Relaxed point defects in CuMg2AlSe4 (I-4)

Each is one defect in a periodic cell, named by the atoms that it adds and removes. Nearby atoms may have rearranged, and its site needn't be the most stable one. Unless it was free, the lattice is the bulk crystal's, which may come from another functional.

Mg in place of one Se atom (Al6Cu6Mg13Se23, charge +1, atomic moments summing to 0.3 μB), loosely relaxed in r2SCAN+rVV10:
48
Lattice="2.8767 -8.6302 -5.7082 2.8767 8.6302 -5.7082 8.6302 -2.8767 5.7082" pbc="T T T"
Mg 5.76 -2.832 -8.665
Se 4.251 -1.421 -7.181
Se 9.953 -1.369 -7.16
Se 4.222 4.368 -7.165
Se 7.292 -4.174 -7.125
Se 7.317 1.455 -7.137
Mg 5.713 -5.632 -5.776
Cu 2.923 -2.84 -5.742
Mg 5.765 0.025 -5.707
Mg 5.778 5.733 -5.684
Cu 8.638 -2.777 -5.644
Se 10.159 -4.244 -4.425
Se 7.13 -7.196 -4.264
Se 4.367 -4.102 -4.252
Se 12.964 -1.539 -4.316
Se 4.328 1.638 -4.334
Se 10.156 1.646 -4.323
Se 4.387 7.372 -4.332
Se 7.251 -1.397 -4.153
Se 7.183 4.186 -4.229
Al 11.588 -2.949 -2.963
Mg 2.901 -5.726 -2.875
Mg 8.712 -5.671 -2.874
Al 5.854 -2.849 -2.872
Mg 2.853 0.12 -2.921
Al 5.733 -8.587 -2.838
Al 5.686 2.924 -2.785
Mg 8.643 5.721 -2.795
Mg 8.91 0.108 -2.749
Se 10.217 -7.169 -1.45
Se 10.297 -1.57 -1.488
Se 4.485 -1.367 -1.459
Se 7.083 -4.286 -1.434
Se 1.3 1.496 -1.439
Se 10.209 4.247 -1.429
Mg 6.359 0.678 -1.281
Mg 8.586 2.655 -0.239
Cu 11.484 0.008 -0.099
Mg 8.661 -8.604 -0.023
Cu 5.731 -5.714 0.002
Mg 8.69 -2.896 -0.047
Cu 5.213 -0.551 0.695
Se 10.114 -4.402 1.415
Se 7.271 -1.354 1.447
Se 10.055 1.303 1.375
Al 8.697 -5.702 2.826
Al 8.657 0.064 2.855
Cu 8.623 -2.874 5.671

Mg in place of one Se atom (Al6Cu6Mg13Se23, charge +3, atomic moments summing to 0.3 μB), loosely relaxed in r2SCAN+rVV10:
48
Lattice="2.8767 -8.6302 -5.7082 2.8767 8.6302 -5.7082 8.6302 -2.8767 5.7082" pbc="T T T"
Mg 5.757 -2.793 -8.686
Se 7.364 1.447 -7.28
Se 7.37 -4.264 -7.22
Se 4.193 -1.415 -7.229
Se 9.97 -1.363 -7.242
Se 4.233 4.351 -7.207
Mg 5.811 0.012 -5.88
Mg 5.72 -5.657 -5.84
Cu 2.957 2.876 -5.789
Cu 2.93 -2.755 -5.706
Cu 8.651 -2.848 -5.714
Se 7.232 -7.221 -4.386
Se 10.135 -4.175 -4.406
Se 4.348 -4.149 -4.363
Se 12.954 -1.551 -4.352
Se 7.201 -1.5 -4.366
Se 4.357 1.502 -4.369
Se 7.229 4.177 -4.429
Se 4.388 7.333 -4.417
Se 10.047 1.624 -4.315
Al 5.486 3.182 -3.257
Al 5.734 -8.612 -2.983
Al 5.792 -2.852 -2.991
Al 11.552 -2.866 -2.951
Mg 8.769 -0.082 -2.975
Mg 2.893 -5.726 -2.95
Mg 8.673 -5.593 -2.898
Mg 2.815 0.028 -2.933
Mg 8.618 5.679 -2.887
Cu 8.658 -8.575 -2.802
Se 4.506 -1.379 -1.58
Se 10.209 -7.167 -1.5
Se 7.056 -4.23 -1.509
Se 10.251 -1.466 -1.477
Se 1.31 1.457 -1.456
Se 10.186 4.269 -1.489
Mg 6.016 0.211 -0.296
Cu 5.806 -5.774 -0.164
Mg 8.694 -2.92 -0.102
Mg 2.943 -2.824 -0.144
Mg 8.64 -8.58 0.047
Mg 8.693 2.846 -0.039
Se 10.031 -4.44 1.392
Se 7.27 -1.311 1.397
Se 10.105 1.28 1.356
Al 8.644 -5.76 2.815
Al 8.722 0.038 2.837
Cu 8.599 -2.894 5.637

Mg in place of one Se atom (Al6Cu6Mg13Se23, charge -1, atomic moments summing to 0.3 μB), loosely relaxed in r2SCAN+rVV10:
48
Lattice="2.8767 -8.6302 -5.7082 2.8767 8.6302 -5.7082 8.6302 -2.8767 5.7082" pbc="T T T"
Cu 5.756 0.034 -11.33
Mg 5.717 2.908 -8.525
Mg 5.855 -2.932 -8.432
Se 4.147 -1.451 -7.181
Se 7.316 1.428 -7.153
Se 4.117 4.403 -7.175
Se 7.44 -4.511 -7.144
Se 9.893 -1.419 -7.072
Mg 5.753 -0.083 -5.755
Mg 5.787 -5.743 -5.639
Cu 8.572 -2.967 -5.639
Mg 11.344 0.05 -5.556
Se 4.244 1.605 -4.615
Se 7.182 4.45 -4.533
Se 7.279 -7.391 -4.298
Se 10.176 -4.296 -4.318
Se 4.336 -4.18 -4.246
Se 7.206 -1.508 -4.223
Se 12.877 -1.527 -4.235
Se 4.319 7.325 -4.199
Se 9.906 1.593 -4.106
Al 6.212 2.511 -3.497
Mg 2.964 0.107 -2.966
Al 5.783 -2.843 -2.866
Al 5.781 -8.618 -2.831
Mg 8.7 -5.781 -2.828
Al 11.424 -2.841 -2.838
Mg 8.542 5.664 -2.744
Mg 7.945 0.428 -2.371
Se 9.984 -1.381 -1.584
Se 7.099 -4.304 -1.471
Se 4.514 -1.335 -1.485
Se 1.388 1.409 -1.352
Se 10.233 4.327 -1.354
Se 10.154 -7.286 -1.331
Mg 6.253 2.267 -0.807
Mg 2.796 -2.681 -0.166
Cu 11.281 0.041 -0.178
Cu 6.193 -0.095 -0.079
Cu 11.491 -5.759 0.012
Cu 5.76 -5.729 0.009
Mg 8.628 -2.838 -0.019
Mg 8.882 2.622 0.016
Se 10.054 -4.405 1.425
Se 7.242 -1.439 1.611
Se 10.16 1.206 1.652
Al 8.568 -5.682 2.822
Al 8.636 -0.07 2.986

Mg in place of one Se atom (Al6Cu6Mg13Se23, charge -3, atomic moments summing to 0.3 μB), relaxed in r2SCAN+rVV10:
48
Lattice="2.8767 -8.6302 -5.7082 2.8767 8.6302 -5.7082 8.6302 -2.8767 5.7082" pbc="T T T"
Mg 5.681 -2.757 -8.57
Se 7.324 -4.123 -7.26
Se 7.521 1.276 -7.345
Se 4.167 -1.318 -7.128
Se 4.348 4.539 -7.132
Se 9.977 -1.446 -6.888
Mg 5.9 -5.631 -5.857
Mg 5.881 0.086 -5.804
Cu 8.578 2.776 -5.773
Cu 2.905 -2.838 -5.694
Cu 8.603 -2.953 -5.55
Mg 5.944 5.834 -5.34
Se 4.227 1.611 -4.625
Se 7.284 -7.18 -4.376
Se 4.128 7.377 -4.368
Se 4.424 -4.157 -4.304
Se 10.266 -4.211 -4.332
Se 7.245 -1.448 -4.26
Se 10.203 1.666 -4.269
Se 13.036 -1.433 -4.242
Se 7.099 3.83 -4.151
Al 6.084 -9.08 -3.159
Mg 8.339 5.784 -2.977
Mg 8.746 -5.674 -2.931
Al 5.87 -2.825 -2.919
Al 11.548 -2.774 -2.914
Mg 3.08 0.162 -2.912
Mg 3.034 -5.705 -2.742
Mg 8.45 0.445 -2.684
Al 5.547 2.469 -2.711
Se 10.154 -1.339 -1.631
Se 10.248 -7.192 -1.464
Se 4.553 -1.421 -1.488
Se 1.382 1.509 -1.474
Se 10.09 4.356 -1.52
Se 7.118 -4.282 -1.45
Mg 6.215 0.824 -0.704
Cu 11.451 0.173 -0.251
Mg 8.513 2.601 -0.271
Mg 8.747 -2.799 -0.103
Mg 8.69 -8.569 0.042
Cu 4.907 -1.029 0.973
Se 10.135 -4.315 1.435
Se 7.338 -1.287 1.387
Se 10.113 1.385 1.412
Al 8.722 0.061 2.796
Al 8.697 -5.613 2.866
Cu 8.51 -2.779 5.56

Mg in place of one Cu atom (Al6Cu5Mg13Se24, charge +1), loosely relaxed in r2SCAN+rVV10:
48
Lattice="2.8767 -8.6302 -5.7082 2.8767 8.6302 -5.7082 8.6302 -2.8767 5.7082" pbc="T T T"
Mg 5.729 -2.919 -8.517
Se 7.342 -4.339 -7.144
Se 4.188 -1.415 -7.137
Se 9.946 -1.425 -7.127
Se 7.317 1.412 -7.149
Se 4.16 4.341 -7.129
Mg 5.807 -5.718 -5.673
Cu 2.88 -2.874 -5.704
Cu 8.622 -2.877 -5.703
Mg 5.763 -0.003 -5.706
Se 7.185 -7.33 -4.27
Se 4.338 -4.182 -4.279
Se 10.092 -4.181 -4.281
Se 7.173 -1.569 -4.281
Se 4.343 1.576 -4.303
Se 10.072 1.564 -4.285
Se 7.176 4.164 -4.289
Se 12.878 -1.501 -4.217
Se 4.39 7.255 -4.223
Mg 8.635 -5.744 -2.851
Al 5.763 -2.874 -2.857
Mg 2.931 -0.024 -2.909
Mg 8.624 -0.009 -2.859
Al 5.754 2.866 -2.864
Al 5.79 -8.609 -2.82
Mg 2.902 -5.702 -2.811
Al 11.471 -2.896 -2.816
Se 1.387 1.514 -1.492
Se 10.128 4.249 -1.493
Se 10.211 -7.207 -1.436
Se 7.061 -4.3 -1.439
Se 4.442 -1.466 -1.436
Se 10.179 -1.461 -1.425
Se 7.045 1.438 -1.446
Mg 8.607 -8.588 -0.028
Cu 5.754 -5.759 -0.025
Mg 2.91 -2.921 -0.027
Mg 8.618 -2.886 -0.006
Mg 0.005 0.004 -0.005
Cu 5.747 -0.014 -0.005
Cu 11.49 -0.015 -0.004
Mg 8.575 2.843 0.004
Se 10.045 -4.444 1.427
Se 7.215 -1.311 1.427
Se 10.047 1.322 1.414
Al 8.644 -5.783 2.813
Mg 5.706 -2.851 2.8
Al 8.613 0.032 2.816

Al in place of one Se atom (Al7Cu6Mg12Se23, charge +1), loosely relaxed in r2SCAN+rVV10:
48
Lattice="2.8767 -8.6302 -5.7082 2.8767 8.6302 -5.7082 8.6302 -2.8767 5.7082" pbc="T T T"
Al 8.566 -0.031 -8.493
Mg 5.933 -2.997 -8.376
Se 4.123 -1.467 -7.225
Se 4.201 4.446 -7.175
Se 9.885 -1.454 -7.106
Se 7.277 1.444 -7.145
Cu 8.56 -2.979 -5.76
Mg 5.677 -0.059 -5.837
Mg 11.427 -0.008 -5.657
Mg 5.746 -5.794 -5.629
Cu 14.293 -2.96 -5.639
Se 4.206 1.564 -4.575
Se 7.191 4.333 -4.466
Se 7.164 -1.542 -4.385
Se 4.361 -4.117 -4.28
Se 10.046 1.653 -4.292
Se 10.063 -4.127 -4.201
Se 12.909 -1.528 -4.246
Se 4.299 7.266 -4.203
Se 7.141 -7.309 -4.13
Al 5.974 2.604 -3.394
Mg 8.363 0.257 -2.962
Mg 2.873 -5.687 -2.868
Al 5.809 -2.808 -2.885
Mg 2.895 0.112 -2.913
Mg 8.672 -5.733 -2.767
Al 11.451 -2.763 -2.817
Mg 8.566 5.696 -2.787
Se 7.084 -4.22 -1.451
Se 10.023 -1.277 -1.541
Se 4.595 -1.229 -1.47
Se 10.176 -7.243 -1.351
Se 4.773 3.837 -1.407
Se 10.088 4.212 -1.361
Se 1.312 1.37 -1.311
Al 6.504 1.823 -0.995
Cu 11.385 0.125 -0.162
Cu 5.757 -5.706 -0.082
Mg 2.891 -2.686 -0.108
Cu 11.469 -5.709 0.023
Mg 8.654 -2.804 -0.024
Cu 5.747 -0.065 0.318
Mg 8.793 2.88 0.407
Se 10.039 -4.371 1.447
Se 7.259 -1.382 1.578
Se 10.18 1.209 1.66
Al 8.599 -5.69 2.844
Al 8.644 -0.046 3.011

Al in place of one Se atom (Al7Cu6Mg12Se23, charge +3), loosely relaxed in r2SCAN+rVV10:
48
Lattice="2.8767 -8.6302 -5.7082 2.8767 8.6302 -5.7082 8.6302 -2.8767 5.7082" pbc="T T T"
Mg 5.851 -2.886 -8.528
Al 8.563 0.067 -8.533
Se 10.012 -1.214 -7.064
Se 7.296 1.5 -7.129
Se 4.243 4.392 -7.134
Se 7.392 -4.314 -7.017
Se 4.322 -1.47 -7.044
Cu 9.055 -3.007 -5.937
Mg 5.695 -5.737 -5.704
Cu 14.275 -2.868 -5.686
Mg 5.748 0.123 -5.71
Cu 2.87 -2.802 -5.643
Cu 8.62 2.845 -5.639
Mg 5.711 5.746 -5.572
Se 7.13 -7.275 -4.267
Se 4.317 -4.148 -4.279
Se 12.82 -1.53 -4.265
Se 4.305 7.384 -4.258
Se 10.057 1.515 -4.24
Se 4.268 1.601 -4.218
Se 7.2 4.188 -4.189
Se 10.08 -4.092 -4.133
Se 7.034 -1.212 -3.863
Mg 9.628 -1.005 -3.881
Mg 2.85 -5.732 -2.873
Mg 2.641 0.076 -2.886
Mg 8.516 -5.692 -2.825
Al 5.674 -2.936 -2.789
Al 11.473 2.84 -2.838
Al 5.716 2.929 -2.825
Al 11.662 -2.905 -2.658
Al 6.238 0.403 -2.165
Se 10.281 -7.008 -1.548
Se 4.341 -1.364 -1.471
Se 10.158 4.313 -1.466
Se 6.986 -4.269 -1.363
Se 10.238 -1.464 -1.422
Se 1.195 1.522 -1.387
Mg 8.833 -8.339 -0.053
Cu 11.54 0.04 -0.096
Mg 8.633 -2.867 -0.037
Cu 5.576 -0.159 0.186
Mg 8.845 3.101 0.256
Se 9.97 -4.453 1.428
Se 7.253 -1.249 1.397
Se 10.145 1.314 1.425
Al 8.645 0.094 2.835
Mg 5.756 -2.785 2.888

Al in place of one Se atom (Al7Cu6Mg12Se23, charge -1), loosely relaxed in r2SCAN+rVV10:
48
Lattice="2.8767 -8.6302 -5.7082 2.8767 8.6302 -5.7082 8.6302 -2.8767 5.7082" pbc="T T T"
Mg 5.725 -2.838 -8.647
Al 8.566 0.015 -8.504
Se 7.223 -4.294 -7.238
Se 4.183 -1.43 -7.183
Se 4.292 4.488 -7.159
Se 9.942 -1.401 -7.148
Se 7.267 1.439 -7.098
Cu 8.695 -3.024 -5.834
Mg 5.767 -5.688 -5.709
Mg 5.716 -0.022 -5.7
Se 7.233 -1.649 -4.469
Se 4.191 1.589 -4.491
Se 10.153 -4.202 -4.323
Se 12.979 -1.545 -4.315
Se 10.138 1.597 -4.35
Se 7.102 4.159 -4.261
Se 4.363 7.34 -4.313
Se 4.34 -4.122 -4.245
Se 7.071 -7.24 -4.147
Mg 8.649 -0.034 -2.969
Mg 8.671 -5.686 -2.866
Al 11.558 -2.88 -2.919
Al 5.847 -2.789 -2.917
Mg 2.91 0.07 -2.905
Al 5.595 2.724 -2.862
Mg 2.883 -5.715 -2.849
Mg 8.567 5.595 -2.739
Se 10.256 -1.451 -1.56
Se 4.715 -1.176 -1.492
Al 6.632 0.863 -1.506
Se 10.243 -7.197 -1.449
Se 7.082 -4.222 -1.432
Se 1.332 1.395 -1.346
Se 10.014 4.035 -1.318
Cu 11.483 0.118 -0.196
Mg 8.652 -2.739 -0.052
Cu 11.39 5.62 -0.076
Mg 8.667 -8.618 -0.039
Cu 5.736 -5.689 -0.004
Cu 11.483 -5.701 0.035
Mg 3.071 -2.725 -0.013
Mg 8.296 2.407 0.092
Cu 6.365 0.681 0.826
Se 10.005 -4.361 1.439
Se 10.092 1.226 1.465
Se 7.221 -1.439 1.632
Al 8.599 -5.719 2.852
Al 8.695 -0.058 2.911

Al in place of one Se atom (Al7Cu6Mg12Se23, charge -3), loosely relaxed in r2SCAN+rVV10:
48
Lattice="2.8767 -8.6302 -5.7082 2.8767 8.6302 -5.7082 8.6302 -2.8767 5.7082" pbc="T T T"
Mg 5.493 -2.718 -8.515
Al 8.468 -0.049 -8.423
Se 7.262 -3.923 -7.266
Se 4.168 4.364 -7.165
Se 7.237 1.479 -7.053
Se 9.917 -1.364 -7.022
Se 4.053 -1.229 -7.048
Mg 6.378 -5.935 -5.986
Cu 2.894 -8.455 -5.701
Cu 2.915 -3.012 -5.714
Cu 8.564 -2.801 -5.566
Mg 5.7 0.072 -5.595
Mg 5.631 5.775 -5.617
Se 4.558 -4.352 -4.499
Se 12.943 -1.359 -4.26
Se 4.286 1.697 -4.292
Se 7.164 4.265 -4.313
Se 7.052 -7.696 -4.233
Se 10.232 -3.952 -4.241
Se 4.161 7.353 -4.234
Se 7.151 -1.434 -4.143
Se 9.956 1.593 -4.123
Mg 8.865 -6.013 -3.515
Al 5.818 -3.024 -2.955
Mg 2.991 -5.605 -2.895
Mg 3.007 -0.006 -2.883
Al 11.466 -2.592 -2.785
Al 11.458 2.925 -2.842
Al 5.774 2.943 -2.696
Mg 8.54 5.714 -2.735
Mg 8.031 0.29 -2.257
Se 7.229 -4.493 -1.673
Se 10.188 -7.233 -1.551
Se 4.367 -1.749 -1.534
Se 10.046 -1.298 -1.4
Se 1.468 1.47 -1.437
Se 10.24 4.357 -1.349
Al 6.363 1.688 -0.692
Cu 6.061 -0.56 -0.256
Mg 8.646 -3.015 -0.119
Mg 8.552 -8.444 0.04
Cu 5.854 -5.664 -0.019
Cu 11.449 0.068 -0.008
Mg 8.558 2.898 -0.039
Se 10.096 -4.507 1.419
Se 7.306 -1.573 1.544
Se 10.015 1.35 1.482
Al 8.686 -0.081 2.849

Al in place of one Se atom (Al7Cu6Mg12Se23, charge +2, atomic moments summing to 0.4 μB), relaxed in r2SCAN+rVV10:
48
Lattice="2.8767 -8.6302 -5.7082 2.8767 8.6302 -5.7082 8.6302 -2.8767 5.7082" pbc="T T T"
Mg 5.781 -2.893 -8.601
Al 8.572 0.072 -8.536
Se 7.357 -4.366 -7.146
Se 4.314 -1.467 -7.057
Se 7.294 1.517 -7.15
Se 4.219 4.409 -7.142
Se 9.967 -1.232 -7.012
Cu 9.03 -3.135 -6.019
Mg 5.753 -5.719 -5.655
Cu 14.216 -2.91 -5.708
Mg 5.718 0.157 -5.704
Cu 8.632 2.882 -5.668
Cu 2.877 -2.783 -5.587
Se 4.141 1.635 -4.364
Se 12.823 -1.51 -4.279
Se 7.172 4.25 -4.274
Se 4.295 7.397 -4.251
Se 7.199 -7.274 -4.223
Se 10.114 -4.184 -4.227
Se 4.4 -4.072 -4.228
Se 10.018 1.518 -4.23
Mg 9.59 -1.074 -4.009
Se 7.031 -1.048 -3.795
Al 5.676 2.878 -3.017
Mg 2.859 -5.677 -2.89
Mg 8.56 -5.655 -2.787
Mg 2.754 0.084 -2.834
Al 11.425 2.861 -2.814
Al 11.656 -2.955 -2.739
Al 5.712 -2.798 -2.71
Mg 8.595 5.737 -2.717
Al 6.707 0.647 -1.957
Se 10.306 -7.018 -1.496
Se 10.204 -1.502 -1.53
Se 7.031 -4.212 -1.347
Se 4.442 -1.254 -1.346
Se 1.245 1.484 -1.306
Se 10.033 4.15 -1.333
Cu 11.414 0.071 -0.172
Mg 8.806 -8.322 -0.041
Mg 8.659 -2.818 0.022
Mg 8.413 2.597 -0.019
Mg 2.847 -2.79 0.058
Cu 5.868 0.001 0.205
Se 10.042 1.285 1.419
Se 9.976 -4.421 1.5
Se 7.244 -1.356 1.581
Al 8.67 0.031 2.913

Al in place of one Se atom (Al7Cu6Mg12Se23, charge -2, atomic moments summing to 0.3 μB), loosely relaxed in r2SCAN+rVV10:
48
Lattice="2.8767 -8.6302 -5.7082 2.8767 8.6302 -5.7082 8.6302 -2.8767 5.7082" pbc="T T T"
Mg 5.718 -2.862 -8.628
Al 8.549 0.003 -8.482
Se 7.262 -4.269 -7.235
Se 4.198 -1.422 -7.167
Se 4.215 4.42 -7.198
Se 9.933 -1.399 -7.119
Se 7.249 1.439 -7.087
Cu 8.666 -2.994 -5.767
Mg 5.84 -5.714 -5.741
Mg 5.707 -0.006 -5.658
Se 7.214 -1.623 -4.404
Se 4.244 1.633 -4.43
Se 10.133 1.612 -4.363
Se 4.355 -4.17 -4.302
Se 10.191 -4.2 -4.339
Se 12.983 -1.541 -4.315
Se 7.114 4.197 -4.295
Se 4.343 7.327 -4.288
Se 7.055 -7.281 -4.134
Mg 2.892 -5.713 -2.863
Mg 8.699 -5.712 -2.93
Al 11.564 -2.886 -2.915
Al 5.789 -2.82 -2.911
Mg 8.651 0.042 -2.888
Mg 2.933 0.062 -2.916
Al 5.743 2.742 -2.779
Mg 8.554 5.596 -2.729
Se 10.255 -1.471 -1.559
Se 7.1 -4.247 -1.481
Se 4.527 -1.369 -1.491
Se 10.239 -7.193 -1.447
Al 6.652 0.873 -1.443
Se 1.368 1.432 -1.381
Se 10.099 4.119 -1.331
Mg 2.952 -2.804 -0.05
Mg 8.602 -2.721 -0.077
Cu 11.459 0.066 -0.145
Mg 8.304 2.443 -0.074
Cu 11.466 5.678 -0.074
Mg 8.666 -8.61 -0.031
Cu 5.742 -5.666 -0.025
Cu 11.485 -5.7 0.037
Cu 6.371 0.673 0.848
Se 10.002 -4.342 1.402
Se 10.064 1.265 1.444
Se 7.217 -1.452 1.661
Al 8.602 -5.692 2.824
Al 8.691 -0.035 2.89

Al in place of one Cu atom (Al7Cu5Mg12Se24, charge +2), loosely relaxed in r2SCAN+rVV10:
48
Lattice="2.8767 -8.6302 -5.7082 2.8767 8.6302 -5.7082 8.6302 -2.8767 5.7082" pbc="T T T"
Mg 5.699 -2.935 -8.525
Se 7.321 -4.335 -7.159
Se 9.883 -1.415 -7.156
Se 4.196 -1.419 -7.145
Se 7.295 1.434 -7.137
Se 4.168 4.316 -7.134
Cu 2.877 -2.864 -5.709
Cu 8.593 -2.878 -5.709
Mg 5.749 0 -5.687
Mg 5.811 -5.698 -5.648
Se 7.192 -7.329 -4.287
Se 4.337 -4.16 -4.285
Se 10.088 -4.185 -4.314
Se 7.174 -1.562 -4.278
Se 12.935 -1.565 -4.324
Se 4.331 1.571 -4.268
Se 10.082 1.595 -4.255
Se 7.181 4.173 -4.262
Se 4.31 7.323 -4.309
Mg 8.63 -5.733 -2.86
Al 5.774 -2.869 -2.852
Mg 2.951 -0.052 -2.883
Mg 8.625 -0.006 -2.861
Al 5.77 -8.546 -2.83
Mg 2.923 -5.693 -2.837
Al 11.473 -2.947 -2.838
Al 5.757 2.864 -2.848
Se 10.226 -1.457 -1.475
Se 10.196 -7.199 -1.427
Se 7.067 -4.299 -1.437
Se 4.462 -1.466 -1.413
Se 1.312 1.439 -1.4
Se 7.07 1.448 -1.435
Se 10.2 4.306 -1.406
Mg 8.553 -8.569 -0.063
Cu 5.758 -5.746 -0.017
Mg 2.928 -2.94 -0.049
Mg 8.648 -2.873 -0.043
Cu 5.78 -0.013 0
Cu 11.503 -0.041 -0.003
Mg 8.593 2.805 0.055
Se 10.059 -4.42 1.424
Se 7.219 -1.341 1.426
Se 10.051 1.252 1.445
Al 8.702 -5.777 2.81
Mg 5.692 -2.828 2.817
Al 8.556 0.016 2.832
Al 8.628 -2.876 5.7

Al in place of one Cu atom (Al7Cu5Mg12Se24, charge +1, atomic moments summing to 0.4 μB), loosely relaxed in r2SCAN+rVV10:
48
Lattice="2.8767 -8.6302 -5.7082 2.8767 8.6302 -5.7082 8.6302 -2.8767 5.7082" pbc="T T T"
Mg 5.725 -2.842 -8.609
Se 7.325 -4.288 -7.213
Se 9.826 -1.415 -7.22
Se 4.197 -1.448 -7.105
Se 7.34 1.424 -7.11
Se 4.191 4.321 -7.082
Mg 5.854 -5.68 -5.687
Cu 2.888 -2.903 -5.673
Cu 8.606 -2.882 -5.708
Mg 5.777 -0.012 -5.702
Cu 8.646 2.894 -5.667
Se 4.159 7.499 -4.446
Se 7.202 -7.322 -4.299
Se 4.359 -4.201 -4.264
Se 10.101 -4.17 -4.282
Se 7.177 -1.577 -4.261
Se 10.124 1.491 -4.333
Se 4.365 1.573 -4.296
Se 7.196 4.242 -4.262
Se 12.889 -1.506 -4.082
Al 5.7 -8.558 -2.915
Mg 2.991 -0.076 -2.918
Mg 8.64 -0.007 -2.86
Al 11.567 2.744 -2.916
Al 5.778 2.897 -2.881
Mg 8.657 -5.763 -2.849
Al 5.787 -2.899 -2.837
Mg 2.953 -5.682 -2.741
Al 11.457 -2.93 -2.744
Se 1.452 1.469 -1.476
Se 7.057 1.456 -1.458
Se 10.179 4.13 -1.472
Se 10.217 -7.225 -1.414
Se 7.083 -4.33 -1.43
Se 4.471 -1.49 -1.415
Se 10.161 -1.472 -1.394
Al 11.17 -11.222 -0.276
Mg 8.64 -8.741 -0.107
Mg 8.617 -2.915 0.019
Mg 2.86 -2.836 0.018
Cu 5.788 -0.02 -0.011
Cu 11.487 -0.034 0.014
Mg 8.575 2.794 0.059
Se 10.055 -4.468 1.449
Se 7.229 -1.326 1.438
Se 10.05 1.279 1.452
Mg 5.781 -2.821 2.921
Al 8.607 -0.013 2.864

Al in place of one Mg atom (Al13Cu12Mg23Se48, charge +1), relaxed in r2SCAN+rVV10:
96
Lattice="-8.6302 -8.6302 -5.7082 8.6302 -8.6302 -5.7082 5.7535 -5.7535 11.4164" pbc="T T T"
Mg -0.029 -14.365 -8.542
Se 1.493 -15.918 -7.054
Se 4.16 -12.953 -7.133
Se -1.571 -12.91 -7.123
Cu 2.858 -14.399 -5.693
Mg -0.003 -11.478 -5.708
Mg 5.744 -11.519 -5.717
Cu -2.907 -8.624 -5.683
Se -1.343 -15.768 -4.359
Se 4.355 -15.688 -4.286
Se 1.421 -13.059 -4.284
Se 7.171 -13.054 -4.256
Se -7.181 -9.959 -4.275
Se -1.428 -9.93 -4.269
Se 4.375 -9.923 -4.255
Se 1.421 -7.319 -4.28
Se 7.184 -7.307 -4.276
Se -4.385 -7.324 -4.235
Mg 2.894 -17.235 -2.877
Al 0.056 -14.395 -2.862
Mg -2.865 -11.519 -2.862
Mg 2.885 -11.488 -2.852
Al -0.001 -8.624 -2.856
Mg -2.878 -5.757 -2.851
Mg 2.859 -5.743 -2.855
Al 5.76 -14.378 -2.845
Mg 8.656 -11.527 -2.837
Al -5.762 -8.689 -2.843
Al 5.757 -8.574 -2.848
Se 4.422 -18.717 -1.457
Se -1.309 -13.017 -1.467
Se 1.329 -15.814 -1.431
Se 7.049 -15.821 -1.433
Se 4.463 -12.936 -1.431
Se -4.433 -10.061 -1.421
Se 1.295 -10.06 -1.439
Se 7.132 -9.975 -1.351
Se -1.306 -7.204 -1.431
Se 4.426 -7.213 -1.419
Se 1.3 -4.293 -1.426
Mg 2.871 -20.121 -0.002
Cu 5.736 -17.281 0.008
Mg 2.897 -14.372 0.005
Mg 8.624 -14.416 -0.003
Cu -0.016 -11.536 -0.016
Cu 5.768 -11.488 0.021
Cu 11.489 -11.502 -0.014
Mg -2.853 -8.631 -0.002
Mg 2.844 -8.638 0.001
Al 8.629 -8.634 0
Cu 5.766 -5.778 -0.011
Cu -0.008 -5.746 0.013
Mg 2.886 -2.9 -0.002
Cu -0.007 -0.009 -0.002
Se 9.974 -10.13 1.348
Se 1.455 -18.57 1.439
Se 7.201 -18.593 1.447
Se 4.291 -15.956 1.44
Se 10.043 -15.967 1.435
Se -4.322 -12.804 1.421
Se 1.452 -12.828 1.425
Se 7.205 -12.831 1.423
Se -1.461 -10.219 1.423
Se 4.272 -10.201 1.424
Se 1.449 -7.063 1.44
Se 4.317 -4.47 1.432
Mg 11.499 -14.389 2.844
Al -2.886 -11.513 2.847
Al 8.574 -11.503 2.846
Mg 5.735 -8.659 2.835
Al 2.863 -17.252 2.861
Al 8.622 -17.27 2.857
Mg -0.007 -14.389 2.854
Mg 5.739 -14.391 2.872
Al 2.861 -11.52 2.857
Mg -0.006 -8.646 2.852
Al 2.884 -5.77 2.85
Se 9.942 -12.885 4.239
Se 1.556 -15.84 4.287
Se 7.34 -15.831 4.283
Se -1.581 -12.93 4.273
Se 4.169 -12.928 4.289
Se 1.563 -10.096 4.28
Se 7.31 -10.074 4.274
Se 4.203 -7.185 4.261
Se 1.568 -4.36 4.286
Cu 8.658 -14.364 5.709
Mg -0.013 -11.514 5.702
Mg 5.741 -11.509 5.714
Cu 2.878 -8.633 5.705
Cu 8.627 -8.627 5.718
Mg 5.74 -5.757 5.712
Se 4.33 -9.941 7.146
Se 7.161 -7.317 7.138
Al 5.748 -8.629 8.564
Se 4.428 -7.214 9.984
